Relaxed structures: P63/mmc Be(0001) on Fm-3m Cu(111)

9 cells of Be(0001) on 7 of Cu(111), with [2-1-10] along [2-31]; the film is strained by −1.6% and −1.6% in the plane and +0.1% along its normal. The learned potential PET-MAD placed the film on the substrate, for up to three pairs of terminations. DFT then relaxed up to 6 Å on each side of the interface, with the rest of the substrate held and the rest of the film rigid, and the same atoms of each slab alone.

The interface (Be54Cu42), relaxed in r2SCAN+rVV10:
96
Lattice="-1.262 6.5574 0 -5.0479 -4.3716 0 0 0 34.56" pbc="T T F"
Cu -5.047 -1.462 6.722
Cu -2.523 -1.462 6.722
Cu -3.785 0.724 6.722
Cu -1.261 0.724 6.722
Cu -5.047 2.91 6.722
Cu -2.523 2.91 6.722
Cu -1.261 5.095 6.722
Cu -5.048 -2.92 8.75
Cu -3.786 -0.734 8.75
Cu -1.262 -0.734 8.75
Cu -5.048 1.452 8.75
Cu -2.524 1.452 8.75
Cu -3.786 3.638 8.75
Cu -1.262 3.638 8.75
Cu -3.781 -2.184 10.782
Cu -5.043 0.002 10.782
Cu -2.519 0.002 10.782
Cu -6.305 2.188 10.782
Cu -3.781 2.188 10.782
Cu -1.257 2.188 10.782
Cu -2.519 4.374 10.782
Cu -5.043 -1.458 12.83
Cu -2.522 -1.455 12.825
Cu -3.784 0.729 12.829
Cu -1.259 0.729 12.832
Cu -5.046 2.911 12.827
Cu -2.519 2.915 12.824
Cu -1.26 5.099 12.829
Cu -5.037 -2.918 14.883
Cu -3.781 -0.724 14.882
Cu -1.267 -0.731 14.878
Cu -5.05 1.452 14.882
Cu -2.522 1.468 14.878
Cu -3.783 3.643 14.862
Cu -1.256 3.64 14.875
Cu -3.728 -2.159 16.942
Cu -0.026 -0.014 16.937
Cu -2.507 0.058 16.942
Cu -3.829 2.218 16.939
Cu -1.229 2.169 16.94
Cu -2.511 4.339 16.934
Cu -5.046 -0.018 16.955
Be -1.191 0.837 18.848
Be -3.717 3.756 18.843
Be -4.64 -2.044 18.92
Be -2.913 -0.668 18.938
Be -3.243 1.521 18.919
Be -5.341 2.329 18.896
Be -1.628 3.103 18.895
Be -1.999 5.275 18.884
Be -4.963 0.153 19.071
Be -4.981 -3.287 20.712
Be -3.312 -1.84 20.71
Be -5.406 -1.088 20.748
Be -1.621 -0.363 20.712
Be -5.824 1.107 20.747
Be -2.016 1.828 20.708
Be -4.121 2.536 20.702
Be -2.459 4.025 20.696
Be -3.702 0.357 20.756
Be -4.558 -2.064 22.524
Be -2.872 -0.613 22.524
Be -4.978 0.123 22.535
Be -1.193 0.85 22.516
Be -3.295 1.583 22.524
Be -5.395 2.314 22.521
Be -1.618 3.037 22.521
Be -3.715 3.764 22.516
Be -2.034 5.22 22.519
Be -4.979 -3.283 24.329
Be -3.296 -1.826 24.329
Be -5.399 -1.097 24.329
Be -1.613 -0.368 24.329
Be -3.717 0.36 24.329
Be -5.82 1.089 24.329
Be -2.034 1.817 24.329
Be -4.137 2.546 24.329
Be -2.455 4.003 24.329
Be -4.56 -2.068 26.114
Be -2.878 -0.611 26.114
Be -4.981 0.117 26.114
Be -1.195 0.846 26.114
Be -3.298 1.575 26.114
Be -5.402 2.303 26.114
Be -1.616 3.032 26.114
Be -3.719 3.76 26.114
Be -2.036 5.218 26.114
Be -4.98 -3.282 27.951
Be -3.298 -1.825 27.951
Be -5.401 -1.096 27.951
Be -1.615 -0.368 27.951
Be -3.718 0.361 27.951
Be -5.822 1.089 27.951
Be -2.036 1.818 27.951
Be -4.139 2.547 27.951
Be -2.456 4.004 27.951

The strained slab of P63/mmc Be(0001) alone (Be54), relaxed in r2SCAN+rVV10:
54
Lattice="-1.262 6.5574 0 -5.0479 -4.3716 0 0 0 22.4" pbc="T T F"
Be -4.562 -2.072 6.598
Be -2.879 -0.615 6.598
Be -4.982 0.113 6.598
Be -1.197 0.842 6.598
Be -3.3 1.571 6.598
Be -5.403 2.299 6.598
Be -1.617 3.028 6.598
Be -3.72 3.756 6.598
Be -2.038 5.214 6.598
Be -4.981 -3.282 8.457
Be -3.298 -1.825 8.457
Be -5.401 -1.096 8.457
Be -1.615 -0.368 8.457
Be -3.719 0.361 8.457
Be -5.822 1.089 8.457
Be -2.036 1.818 8.457
Be -4.139 2.547 8.457
Be -2.457 4.004 8.457
Be -4.555 -2.055 10.276
Be -2.872 -0.598 10.276
Be -4.976 0.131 10.276
Be -1.19 0.859 10.276
Be -3.293 1.588 10.276
Be -5.396 2.317 10.276
Be -1.611 3.045 10.276
Be -3.714 3.774 10.276
Be -2.031 5.231 10.276
Be -4.977 -3.274 12.088
Be -3.294 -1.817 12.088
Be -5.398 -1.088 12.088
Be -1.612 -0.36 12.088
Be -3.715 0.369 12.088
Be -5.818 1.097 12.088
Be -2.032 1.826 12.088
Be -4.136 2.555 12.088
Be -2.453 4.012 12.088
Be -4.559 -2.06 13.873
Be -2.876 -0.603 13.873
Be -4.979 0.126 13.873
Be -1.193 0.855 13.873
Be -3.297 1.583 13.873
Be -5.4 2.312 13.873
Be -1.614 3.04 13.873
Be -3.717 3.769 13.873
Be -2.035 5.226 13.873
Be -4.978 -3.274 15.71
Be -3.296 -1.816 15.71
Be -5.399 -1.088 15.71
Be -1.613 -0.359 15.71
Be -3.716 0.369 15.71
Be -5.82 1.098 15.71
Be -2.034 1.827 15.71
Be -4.137 2.555 15.71
Be -2.454 4.012 15.71
